Relaxed structures: amorphous Al80Mg14Ta6 oxide

A learned potential made each cell by melting and quenching, and DFT then relaxed it at 0 K.

A cell of the glass, with its volume free (Al32Mg6O59Ta2), relaxed in r2SCAN+rVV10:
99
Lattice="10.4091 0 0 0 10.4091 0 0 0 10.4091" pbc="T T T"
O 5.631 6.959 0.059
O 5.552 10.078 0.148
Al 3.704 9.896 0.22
O 9.991 0.927 0.431
Al 1.337 1.248 0.392
O 8.971 6.554 0.352
O 1.892 10.051 0.446
Al 8.891 2.278 0.469
Al 5.637 1.383 0.643
Al 7.152 6.079 0.551
Al 1.465 8.347 0.561
Al 2.204 5.361 0.932
O 0.656 4.561 1.106
O 3.435 8.377 1.122
O 3.917 0.991 1.298
Al 5 3.824 1.393
O 6.673 4.529 1.427
O 4.006 5.371 1.369
Al 4.532 7.101 1.416
O 1.464 2.186 1.887
O 9.037 3.106 1.963
Al 9.087 7.491 2.013
O 0.433 7.965 1.956
O 7.258 7.07 2.055
O 6.014 2.224 2.215
Al 0.327 3.494 2.432
Al 3.064 1.853 2.574
Al 7.402 3.295 2.594
O 3.799 3.467 2.745
O 2.095 5.922 2.898
O 8.449 9.029 2.876
O 4.66 6.852 3.199
Al 3.696 5.241 3.365
O 9.558 6.388 3.367
Al 6.962 8.149 3.427
O 7.937 1.179 3.732
O 5.593 9.269 3.736
Mg 5.924 0.782 3.775
Ta 0.867 7.19 3.845
O 2.995 0.807 3.934
Al 9.141 10.188 4.05
O 0.428 3.749 4.114
O 2.529 8.482 4.12
O 7.535 3.833 4.236
O 0.203 0.892 4.263
Al 4.273 8.21 4.291
O 0.219 8.966 4.414
Mg 8.213 5.622 4.634
O 7.224 7.273 4.895
O 3.978 4.869 5.031
Ta 1.782 10.165 5.007
Al 7.722 2.291 5.107
Al 0.322 2.422 5.177
O 6.047 1.772 5.489
O 0.626 6.528 5.583
O 8.453 9.918 5.734
O 4.293 7.624 5.939
O 1.757 2.06 6.084
O 9.205 2.124 6.104
Mg 2.982 3.523 6.128
O 3.266 9.921 6.284
Mg 7.522 8.342 6.447
O 8.609 5.192 6.54
Al 4.087 5.941 6.455
Al 9.55 0.414 6.733
O 0.78 10.23 6.771
Al 9.961 6.268 6.944
Al 5.629 1.986 7.154
O 2.691 5.118 7.183
O 5.634 5.611 7.284
O 8.982 7.627 7.536
Al 4.008 8.71 7.453
O 4.029 2.517 7.607
O 6.922 3.169 7.633
Al 7.233 4.903 7.591
Mg 2.414 0.773 7.7
O 5.93 8.435 7.94
O 6.462 0.779 8.133
O 3.741 7.078 8.33
O 9.084 0.733 8.378
O 0.376 5.898 8.444
Al 7.833 2.033 8.661
Al 2.243 5.946 8.693
Al 5.558 6.769 8.695
O 3.618 9.837 8.803
O 7.265 5.844 9.102
Al 6.435 9.702 9.109
Al 3.41 3.035 9.221
Al 9.123 7.599 9.274
O 2.073 1.895 9.364
O 9.003 3.274 9.451
O 2.704 4.535 9.743
O 7.996 9.04 9.676
Al 9.44 10.086 9.738
O 0.059 8.674 9.754
Mg 10.005 4.89 9.928
O 4.851 2.895 10.288
O 1.881 6.759 10.323
O 7.351 1.61 10.404

A cell of the glass, with its volume free (Al31Mg5O59Ta3), relaxed in r2SCAN+rVV10:
98
Lattice="10.306 0 0 0 10.306 0 0 0 10.306" pbc="T T T"
Al 3.689 1.497 0.098
Al 1.478 6.13 0.133
O 3.124 5.469 0.317
O 4.599 8.173 0.282
Al 8.665 9.642 0.591
O 2.8 0.097 0.842
Al 1.08 3.259 0.839
O 7.554 5.032 0.805
O 0.226 1.665 0.901
Al 6.419 3.436 0.9
O 7.563 8.267 0.969
O 5.104 1.976 1.056
O 2.038 7.701 1.071
O 10.272 9.205 1.14
O 0.018 6.31 1.253
Al 1.09 0.264 1.414
Al 3.401 8.753 1.366
Al 8.845 2.219 1.485
O 8.252 0.518 1.833
Al 9.038 5.223 1.78
O 9.782 3.669 1.925
Al 3.454 4.784 1.872
Al 0.558 7.788 1.995
O 5.082 4.121 2.136
O 2.183 3.593 2.229
O 7.328 2.863 2.499
Al 7.263 7.498 2.577
Al 5.097 2.255 2.891
O 5.678 6.958 2.887
O 3.24 6.018 3.128
O 8.373 6.231 3.06
O 3.581 8.882 3.105
O 1.156 0.376 3.158
Al 7.368 0.183 3.311
O 5.685 0.563 3.306
Mg 1.765 2.259 3.66
Mg 5.762 5.148 3.714
O 0.452 8.006 3.718
O 7.57 8.809 3.755
O 3.648 1.759 3.936
Al 4.265 7.365 4.066
Al 7.448 2.919 4.332
Al 4.284 10.188 4.3
O 0.507 5.087 4.374
Al 2.169 5.525 4.432
Al 1.146 9.463 4.426
O 5.7 3.154 4.474
O 8.049 1.249 4.551
Mg 9.557 6.617 4.635
O 0.347 2.352 4.959
O 5.097 8.707 5.013
O 3.101 4.235 5.222
O 5.127 6.136 5.237
O 8.452 3.902 5.303
Al 6.768 8.297 5.323
O 2.652 9.904 5.287
O 2.522 6.94 5.425
Al 9.477 1.253 5.548
Al 4.084 2.665 5.572
Al 10.192 3.944 5.56
O 10.229 9.951 5.732
O 7.9 7.063 5.799
O 4.763 0.875 6.11
Al 4.102 5.302 6.357
O 2.686 2.019 6.648
O 0.057 6.423 6.622
O 7.098 9.534 6.554
O 4.793 3.735 6.955
Ta 2.901 0.156 7.11
Al 1.826 7.023 7.132
O 9.247 1.312 7.307
O 0.436 3.879 7.258
Al 8.783 6.914 7.261
O 1.572 8.825 7.378
Ta 5.857 0.042 7.633
O 3.382 6.168 7.69
O 4.261 9.292 7.835
Ta 10.203 9.845 7.774
O 6.746 1.833 7.896
O 9.165 8.355 8.148
Mg 1.686 2.715 8.226
Al 5.363 2.887 8.325
O 1.42 0.681 8.355
Al 0.079 5.182 8.364
O 8.591 5.547 8.414
O 4.384 1.416 8.739
Al 8.255 1.604 8.806
O 1.111 6.604 8.799
O 6.232 6.801 9.12
O 6.599 9.8 9.317
O 9.147 0.196 9.427
Al 7.161 5.37 9.44
Mg 4.227 6.516 9.396
O 5.902 4.059 9.506
O 0.604 4.449 9.908
O 2.436 2.644 10.061
Al 6.229 8.273 10.072
O 7.923 2.512 10.269

A cell of the glass, with its volume free (Al32Mg6O59Ta2), relaxed in r2SCAN+rVV10:
99
Lattice="10.2095 0 0 0 10.2095 0 0 0 10.2095" pbc="T T T"
O 3.159 1.503 0.135
Al 7.414 9.406 0.208
O 9.829 4.739 0.481
Al 5.989 6.212 0.513
O 5.258 4.503 0.738
O 3.574 8.913 0.76
O 2.423 4.375 0.888
Ta 4.53 0.609 0.988
O 8.297 0.553 1.04
Al 0.857 3.509 0.98
Al 9.987 6.549 1.02
O 8.952 8.156 0.952
Mg 0.044 0.134 1.545
O 5.735 1.932 1.566
O 0.79 1.956 1.93
O 1.277 6.852 2.088
Al 2.506 8.226 2.107
Al 5.564 3.545 2.16
O 6.683 9.203 2.248
O 6.225 6.521 2.276
Al 8.276 8.201 2.591
Al 7.819 0.729 2.743
Mg 2.659 4.736 2.714
O 9.039 6.331 2.704
O 0.665 4.321 2.755
O 4.107 0.21 2.854
O 1.446 9.444 2.896
O 6.986 4.025 3.119
O 3.843 7.481 3.113
O 9.107 9.658 3.244
O 4.185 3.641 3.281
Al 5.661 8.005 3.252
Al 0.214 2.758 3.412
Al 7.448 5.748 3.385
O 8.801 2.144 3.55
Al 0.425 5.959 3.682
Mg 2.399 0.704 3.883
O 6.62 1.265 4.02
O 7.395 7.598 4.044
Al 5.148 0.372 4.3
O 2.181 5.588 4.376
Al 7.426 2.838 4.507
Al 0.155 9.257 4.46
O 1.372 2.375 4.649
Al 3.303 6.871 4.727
O 0.334 7.513 4.743
O 5.428 8.959 4.819
Al 4.21 3.01 4.913
O 3.954 1.308 5.143
O 10.073 4.865 5.116
O 7.466 5.5 5.169
O 1.253 0.015 5.436
O 5.845 3.397 5.541
O 4.774 6.318 5.545
O 3.124 8.235 5.724
Al 1.55 4.533 5.837
Al 7.847 7.746 5.751
O 8.831 9.231 5.81
O 8.228 3.143 6.138
O 3.231 3.808 6.071
Al 5.97 5.184 6.06
Al 1.046 1.559 6.269
Al 8.763 4.929 6.371
Al 4.854 8.117 6.396
Al 0.438 7.274 6.536
O 8.93 6.756 6.846
O 1.499 5.966 6.901
O 6.523 7.709 6.899
O 1.024 3.216 7.001
Mg 2.492 9.444 7.06
O 7.055 0.907 7.163
Al 8.545 10.178 7.261
O 9.825 1.179 7.357
Ta 6.677 2.702 7.534
Al 3.177 2.954 7.649
O 6.75 4.786 7.564
O 0.782 8.631 7.576
O 2.347 1.237 7.716
O 4.894 2.586 8.008
O 4.181 8.722 7.958
Al 9.825 2.796 8.101
O 9.488 4.597 8.068
Mg 7.535 7.161 8.488
O 2.917 4.341 8.651
Mg 1.149 5.352 8.692
O 8.502 9.134 8.772
O 8.029 2.829 8.97
Al 0.055 8.631 9.176
Al 1.692 1.17 9.437
O 0.649 2.6 9.575
Al 8.498 4.467 9.552
O 0.409 6.963 9.614
Al 4.624 8.304 9.593
O 4.327 6.526 9.942
O 5.742 10.161 9.941
O 7.511 5.765 9.96
O 6.36 7.893 9.992
O 0.87 9.951 9.998
Al 3.74 4.851 10.067

A cell of the glass, with its volume free (Al33Mg5O62Ta3), relaxed in r2SCAN+rVV10:
103
Lattice="10.2735 0 0 0 10.2735 0 0 0 10.2735" pbc="T T T"
O 4.824 1.123 -0.001
Al 7.002 8.757 0.048
O 8.567 3.975 0.09
O 1.155 8.552 0.373
Al 2.725 4.92 0.546
O 9.918 6.195 0.55
Mg 0.346 1.74 0.564
O 3.647 9.288 0.611
O 4.587 5.075 0.68
O 6.162 7.403 0.713
O 7.116 10.272 0.896
O 6.492 2.689 1.214
O 1.225 4.133 1.198
Al 9.898 8.029 1.25
Ta 3.459 0.907 1.407
Al 2.638 8.15 1.494
O 3.727 2.742 1.743
O 2.288 6.374 1.689
O 8.997 1.877 1.756
Ta 8.152 3.612 1.857
O 1.561 1.07 1.989
Al 5.188 3.674 2.09
Al 8.262 0.334 2.187
O 6.784 4.914 2.204
Al 0.631 5.679 2.151
O 9.649 9.577 2.168
Ta 5.6 6.574 2.263
O 9.589 4.505 2.709
O 4.145 7.698 2.678
O 10.027 7.152 2.833
O 4.454 0.391 2.973
O 2.15 9.047 3.019
Al 0.787 10.171 3.103
O 4.513 5.046 3.232
O 6.618 7.321 3.604
O 7.502 0.534 3.735
O 5.78 2.881 3.694
Mg 3 6.327 3.849
O 1.219 5.482 3.955
Al 3.666 9.388 4.126
Al 5.877 1.169 4.244
Al 0.134 4.016 4.271
O 8.765 2.952 4.423
O 10.202 0.527 4.542
Al 10.099 6.773 4.601
Al 5.007 4.147 4.777
O 1.301 2.895 4.986
Al 8.611 1.274 5.078
Al 6.976 6.895 5.244
O 3.459 7.904 5.177
O 2.464 0.164 5.259
O 6.562 5.089 5.278
O 5.02 10.231 5.264
O 9.486 5.132 5.373
Al 8.024 4.154 5.496
O 8.592 7.472 5.519
O 0.731 8.023 5.5
O 3.738 5.214 5.633
O 4.165 2.783 5.681
Al 1.065 1.224 5.826
O 6.997 1.575 5.893
Al 2.612 3.676 6.039
Al 2.208 8.772 6.424
Al 3.848 0.915 6.455
Al 4.006 6.747 6.545
O 5.843 7.503 6.488
O 9.74 1.664 6.73
Al 9.692 8.472 6.674
Mg 6.277 9.792 6.842
O 1.477 4.63 6.985
O 2.305 1.986 7.096
O 8.368 9.631 7.08
O 7.973 3.609 7.167
Mg 10.135 3.567 7.358
O 2.525 7.24 7.368
O 3.485 9.631 7.395
O 0.845 9.664 7.424
Al 6.559 2.302 7.514
O 5.186 1.184 7.65
Al 1.299 6.146 7.894
O 10.167 7.359 8.005
Al 9.026 0.666 8.097
O 4.717 6.032 8.203
Al 6.048 7.16 8.248
O 9.576 5.072 8.532
Al 7.823 4.48 8.732
O 7.439 6.242 8.747
O 7.545 1.451 8.795
Al 2.226 2.392 8.812
O 6.177 3.673 8.773
O 6.088 8.85 8.794
Mg 4.287 9.965 9.08
O 0.59 2.954 9.203
Al 4.757 4.576 9.213
O 3.329 3.614 9.337
Al 9.115 6.755 9.272
Al 1.104 9.745 9.266
O 1.744 5.602 9.48
O 9.904 0.379 9.562
O 2.249 0.859 9.7
Al 0.281 4.59 9.98
O 8.639 8.205 10.225
Al 6.509 1.443 10.271

A cell of the glass, with its volume free (Al32Mg6O59Ta2), relaxed in r2SCAN+rVV10:
99
Lattice="10.3605 0 0 0 10.3605 0 0 0 10.3605" pbc="T T T"
O 0.64 5.891 0.103
O 6.89 8.867 0.095
Al 6.988 5.8 0.246
O 7.865 1.825 0.502
O 9.229 9.622 0.459
O 6.527 4.165 0.672
O 2.387 1.884 1.021
Al 3.837 2.907 1.045
O 9.435 4.082 0.98
O 3.475 4.685 0.976
O 4.681 9.568 1.16
Mg 0.648 2.818 1.347
Al 7.87 3.323 1.424
Al 9.835 5.842 1.425
O 8.2 6.506 1.408
O 1.429 9.623 1.416
Al 8.623 0.56 1.471
O 5.218 2.008 1.557
Al 3.029 8.846 1.641
O 5.791 6.642 1.664
Al 4.246 5.954 2.015
Al 5.581 0.418 2.138
O 3.021 7.175 2.196
O 10.064 1.237 2.342
O 7.308 0.068 2.488
O 1.316 3.979 2.784
Al 7.14 6.952 2.772
O 0.021 6.586 2.893
Al 1.213 0.195 3.005
Mg 1.93 5.809 3.102
O 7.845 3.136 3.168
O 2.906 9.891 3.208
O 4.002 5.137 3.498
O 5.361 0.179 3.867
O 7.308 8.199 4.025
O 7.315 5.761 4.109
O 0.437 9.356 4.106
Mg 9.215 2.114 4.223
Al 0.305 7.6 4.272
Al 7.032 9.986 4.291
O 1.286 1.513 4.394
Al 1.357 3.3 4.353
Al 7.121 4.047 4.455
Al 3.894 9.987 4.631
O 1.73 6.743 4.777
O 8.525 0.419 4.887
Al 4.08 4.571 5.085
O 10.26 3.562 5.256
O 5.562 3.681 5.288
Al 7.799 7.014 5.428
O 4.216 8.398 5.38
O 2.63 3.694 5.46
Al 9.777 9.766 5.509
O 9.449 7.956 5.625
O 7.879 3.313 5.918
Al 2.935 7.282 5.894
O 3.284 0.445 5.996
O 6.439 9.934 6.065
Al 1.797 1.224 6.153
O 3.89 5.825 6.32
O 8.454 5.716 6.529
O 0.212 0.472 6.723
Al 9.383 4.173 6.663
O 6.544 7.296 6.686
Al 5.381 8.628 6.744
Al 6.385 3.431 6.88
O 1.835 7.86 7.097
Mg 2.046 4.377 7.271
Al 6.77 0.45 7.543
O 1.902 2.346 7.56
O 0.269 5.144 7.737
O 6.037 4.883 7.767
Mg 0.011 7.222 7.765
O 6.314 2.067 7.938
Al 4.617 5.971 8.016
Al 7.477 6.257 7.966
O 4.245 7.823 7.991
O 9.382 3.011 8.145
Al 9.757 1.286 8.174
O 8.35 0.157 8.312
O 8.525 7.695 8.417
O 5.641 9.714 8.368
Al 2.442 8.538 8.613
O 3.115 5.33 8.697
O 2.801 10.33 8.892
O 0.734 8.539 9.157
Ta 2.392 1.731 9.325
Al 9.924 4.433 9.345
O 8.258 5.306 9.324
O 5.888 6.668 9.407
Al 8.303 9.048 9.434
O 0.446 1.017 9.595
O 4.083 2.597 9.613
O 1.255 3.565 9.814
Ta 5.178 8.526 9.818
Mg 6.124 2.501 9.915
Al 2.186 5.082 10.134
O 3.262 8.117 10.215
Al 0.528 9.738 10.338

A cell of the glass, with its volume free (Al32Mg6O59Ta2), relaxed in r2SCAN+rVV10:
99
Lattice="10.4198 0 0 0 10.4198 0 0 0 10.4198" pbc="T T T"
O 1.997 1.425 0.109
Al 4.617 8.643 0.155
Al 3.696 1.057 0.482
O 9.993 2.502 0.467
O 7.449 1.272 0.658
Al 8.322 2.788 0.697
O 1.83 4.123 0.87
Al 9.917 8.613 0.939
O 3.67 9.815 0.978
O 2.592 6.849 1.145
O 8.256 9.192 1.106
O 4.293 4.893 1.26
O 5.2 7.383 1.274
Al 1.973 2.564 1.533
Mg 0.94 5.724 1.587
Al 6.981 7.824 1.56
O 0.634 9.773 1.626
Al 7.35 0.224 2.043
O 3.673 2.07 1.957
O 10.293 7.259 2
Mg 2.311 8.722 1.971
O 8.053 3.463 2.29
Ta 3.798 6.072 2.644
O 6.395 9.26 2.671
Al 0.023 0.481 2.805
O 0.969 1.972 2.788
O 7.754 6.787 2.817
O 6.256 1.481 2.943
O 8.705 0.758 3.106
O 2.188 5.224 3.446
Al 9.388 7.263 3.515
O 3.147 7.814 3.535
Al 4.479 1.891 3.586
O 5.225 5.841 3.813
Ta 7.461 2.705 3.887
Al 6.924 5.954 4.129
O 9.467 8.833 4.121
Al 5.799 9.614 4.285
O 4.545 0.338 4.427
O 5.577 3.114 4.525
O 0.396 0.43 4.557
Al 1.336 2.011 4.563
O 3.038 2.366 4.584
O 10.111 6.053 4.585
O 7.713 4.46 4.694
Al 1.004 4.929 4.739
Al 8.848 10.277 4.847
O 0.254 3.339 5.028
Al 3.425 8.245 5.222
O 8.165 1.629 5.341
O 5.182 8.321 5.357
O 7.213 9.695 5.381
O 7.541 6.878 5.487
O 2.491 9.633 5.697
Mg 3.499 0.915 6.047
Mg 8.826 5.561 6.028
Al 5.177 3.542 6.188
Al 0.94 10.281 6.238
Al 6.791 8.21 6.305
O 1.43 1.583 6.497
O 1.351 4.833 6.52
O 9.538 10.328 6.65
O 4.221 4.994 6.651
O 2.936 7.347 6.746
Al 0.553 3.118 6.9
O 4.678 2.139 7.004
Al 8.392 1.294 7.069
O 6.555 4.257 7.22
Al 2.688 5.671 7.254
O 9.128 2.899 7.421
Al 5.507 5.61 7.733
O 6.028 7.26 7.673
O 1.152 9.272 7.793
Al 2.915 8.778 7.933
O 4.026 10.176 7.91
O 8.804 5.587 8.035
O 8.114 8.655 7.979
O 6.992 0.976 8.061
Al 5.201 1.064 8.266
Al 7.996 4.009 8.266
Al 9.846 9.251 8.287
O 0.936 3.023 8.645
O 2.345 5.462 8.975
Al 6.915 7.902 9.03
O 9.684 0.375 9.176
O 4.971 5.354 9.331
O 3.599 7.843 9.361
Al 9.181 6.432 9.575
Mg 7.71 0.054 9.676
Al 0.428 1.613 9.701
Al 1.124 4.383 9.721
O 10.031 8.038 9.666
O 4.833 1.828 9.829
O 7.438 3.709 9.88
O 6.108 9.213 9.859
Al 3.577 6.12 10.163
O 10.254 5.358 10.346
O 7.614 6.925 10.31
Mg 5.439 3.74 10.382
